Relaxed surfaces of Ir6Pt2B8Br2I (P-1)

Miller indices refer to the conventional cell with roughly a = 7.7 Å, b = 7.8 Å, c = 12.2 Å, alpha = 94.9°, beta = 88.3°, gamma = 90.0°. A slab's termination, or an adsorbate's site, needn't be the most stable one. Unless it was free, the lattice is the bulk crystal's, which may come from another functional.

A (001) slab with H added as an adsorbate (16 B, 4 Br, 1 H, 2 I, 12 Ir and 4 Pt atoms), relaxed in r2SCAN with the first 23 atoms held:
39
Lattice="-0.0006 7.7722 0 -7.7736 0 0 0 0 23.5694" pbc="T T F"
I -3.901 6.558 5.919
Br -3.197 2.704 6.049
Br -7.09 2.714 6.114
B -3.251 2.696 8.008
B -3.274 6.553 8.023
B -7.133 2.69 8.057
B -7.158 6.564 8.506
Ir -3.25 0.74 8.905
Ir -5.205 2.683 9.006
Ir -1.296 2.69 8.998
Ir -3.25 4.624 8.954
Ir -5.186 6.565 9.033
Ir -1.328 6.565 9.04
Pt -7.141 0.764 9.05
Pt -7.142 4.6 9.077
B -5.063 0.757 9.919
B -1.438 0.764 9.879
B -5.079 4.604 9.939
B -1.435 4.605 9.946
B -5.308 2.692 11.131
B -1.178 2.691 11.124
B -5.324 6.539 11.15
B -1.176 6.531 11.191
Ir -5.177 0.73 12.024
Ir -1.312 0.732 12.01
Pt -3.245 2.673 11.976
Pt -3.247 6.554 11.999
Ir -7.131 2.675 12.107
Ir -5.179 4.613 12.055
Ir -1.313 4.606 12.061
Ir -7.132 6.552 12.156
B -3.236 0.735 12.947
B -7.129 0.742 12.982
B -7.13 4.599 13.045
B -3.249 4.606 12.962
H -3.238 0.748 14.152
Br -3.283 4.589 14.913
Br -7.17 4.593 15.002
I -7.018 0.733 15.171

A (001) slab with S added as an adsorbate (16 B, 4 Br, 2 I, 12 Ir, 4 Pt and 1 S atoms), relaxed in r2SCAN with the first 23 atoms held:
39
Lattice="-0.0006 7.7722 0 -7.7736 0 0 0 0 23.5694" pbc="T T F"
I -3.901 6.558 5.919
Br -3.197 2.704 6.049
Br -7.09 2.714 6.114
B -3.251 2.696 8.008
B -3.274 6.553 8.023
B -7.133 2.69 8.057
B -7.158 6.564 8.506
Ir -3.25 0.74 8.905
Ir -5.205 2.683 9.006
Ir -1.296 2.69 8.998
Ir -3.25 4.624 8.954
Ir -5.186 6.565 9.033
Ir -1.328 6.565 9.04
Pt -7.141 0.764 9.05
Pt -7.142 4.6 9.077
B -5.063 0.757 9.919
B -1.438 0.764 9.879
B -5.079 4.604 9.939
B -1.435 4.605 9.946
B -5.308 2.692 11.131
B -1.178 2.691 11.124
B -5.324 6.539 11.15
B -1.176 6.531 11.191
Ir -1.292 0.733 12.044
Pt -3.229 2.672 11.954
Pt -3.23 6.554 11.977
Ir -5.175 0.736 12.106
Ir -7.125 2.68 12.112
Ir -5.169 4.612 12.052
Ir -1.304 4.606 12.061
Ir -7.124 6.548 12.164
B -3.234 4.602 12.949
B -7.139 0.746 13.014
B -3.192 0.741 12.971
B -7.116 4.598 13.049
S -4.207 0.687 14.42
Br -3.21 4.583 14.894
I -0.233 0.734 15.048
Br -7.045 4.593 15.005

A (001) slab (16 B, 4 Br, 2 I, 12 Ir and 4 Pt atoms), relaxed in r2SCAN with the first 23 atoms held:
38
Lattice="-0.0006 7.7722 0 -7.7736 0 0 0 0 23.5694" pbc="T T F"
I -3.901 6.558 5.919
Br -3.197 2.704 6.049
Br -7.09 2.714 6.114
B -3.251 2.696 8.008
B -3.274 6.553 8.023
B -7.133 2.69 8.057
B -7.158 6.564 8.506
Ir -3.25 0.74 8.905
Ir -5.205 2.683 9.006
Ir -1.296 2.69 8.998
Ir -3.25 4.624 8.954
Ir -5.186 6.565 9.033
Ir -1.328 6.565 9.04
Pt -7.141 0.764 9.05
Pt -7.142 4.6 9.077
B -5.063 0.757 9.919
B -1.438 0.764 9.879
B -5.079 4.604 9.939
B -1.435 4.605 9.946
B -5.308 2.692 11.131
B -1.178 2.691 11.124
B -5.324 6.539 11.15
B -1.176 6.531 11.191
Ir -5.2 0.731 12.037
Ir -1.284 0.731 12.031
Pt -3.244 2.696 11.992
Pt -3.245 6.532 12.018
Ir -7.136 2.671 12.118
Ir -5.181 4.613 12.062
Ir -1.316 4.606 12.071
Ir -7.136 6.556 12.167
B -3.228 0.731 12.56
B -7.111 0.743 13.046
B -3.254 4.606 13.011
B -7.135 4.6 13.061
Br -7.186 4.59 15.021
Br -3.292 4.583 14.954
I -6.433 0.735 15.138

A (001) slab (16 B, 4 Br, 2 I, 12 Ir and 4 Pt atoms), relaxed in HSE06+D4 with the first 23 atoms held:
38
Lattice="-0.0006 7.7722 0 -7.7736 0 0 0 0 23.5694" pbc="T T F"
I -3.901 6.558 5.919
Br -3.197 2.704 6.049
Br -7.09 2.714 6.114
B -3.251 2.696 8.008
B -3.274 6.553 8.023
B -7.133 2.69 8.057
B -7.158 6.564 8.506
Ir -3.25 0.74 8.905
Ir -5.205 2.683 9.006
Ir -1.296 2.69 8.998
Ir -3.25 4.624 8.954
Ir -5.186 6.565 9.033
Ir -1.328 6.565 9.04
Pt -7.141 0.764 9.05
Pt -7.142 4.6 9.077
B -5.063 0.757 9.919
B -1.438 0.764 9.879
B -5.079 4.604 9.939
B -1.435 4.605 9.946
B -5.308 2.692 11.131
B -1.178 2.691 11.124
B -5.324 6.539 11.15
B -1.176 6.531 11.191
Pt -3.245 2.694 11.918
Pt -3.247 6.534 11.944
Ir -5.205 0.732 12.013
Ir -1.287 0.73 12.003
Ir -5.183 4.613 12.032
Ir -1.32 4.606 12.041
Ir -7.14 2.67 12.073
Ir -7.141 6.556 12.124
B -3.231 0.732 12.48
B -3.254 4.606 12.931
B -7.116 0.744 12.973
B -7.135 4.598 12.997
I -6.154 0.732 14.948
Br -7.142 4.577 14.945
Br -3.266 4.586 14.864

A (001) slab with S added as an adsorbate (16 B, 4 Br, 2 I, 12 Ir, 4 Pt and 1 S atoms), relaxed in HSE06+D4 with the first 23 atoms held:
39
Lattice="-0.0006 7.7722 0 -7.7736 0 0 0 0 23.5694" pbc="T T F"
I -3.901 6.558 5.919
Br -3.197 2.704 6.049
Br -7.09 2.714 6.114
B -3.251 2.696 8.008
B -3.274 6.553 8.023
B -7.133 2.69 8.057
B -7.158 6.564 8.506
Ir -3.25 0.74 8.905
Ir -5.205 2.683 9.006
Ir -1.296 2.69 8.998
Ir -3.25 4.624 8.954
Ir -5.186 6.565 9.033
Ir -1.328 6.565 9.04
Pt -7.141 0.764 9.05
Pt -7.142 4.6 9.077
B -5.063 0.757 9.919
B -1.438 0.764 9.879
B -5.079 4.604 9.939
B -1.435 4.605 9.946
B -5.308 2.692 11.131
B -1.178 2.691 11.124
B -5.324 6.539 11.15
B -1.176 6.531 11.191
Pt -3.231 2.664 11.873
Pt -3.233 6.557 11.902
Ir -1.293 0.731 12.027
Ir -5.172 4.611 12.022
Ir -1.305 4.607 12.037
Ir -5.179 0.739 12.076
Ir -7.125 2.678 12.054
Ir -7.124 6.551 12.112
B -3.197 0.742 12.916
B -7.13 0.753 12.941
B -3.241 4.596 12.863
B -7.118 4.594 12.973
S -4.231 0.639 14.344
Br -3.256 4.567 14.795
I -0.371 0.73 14.892
Br -7.089 4.587 14.916
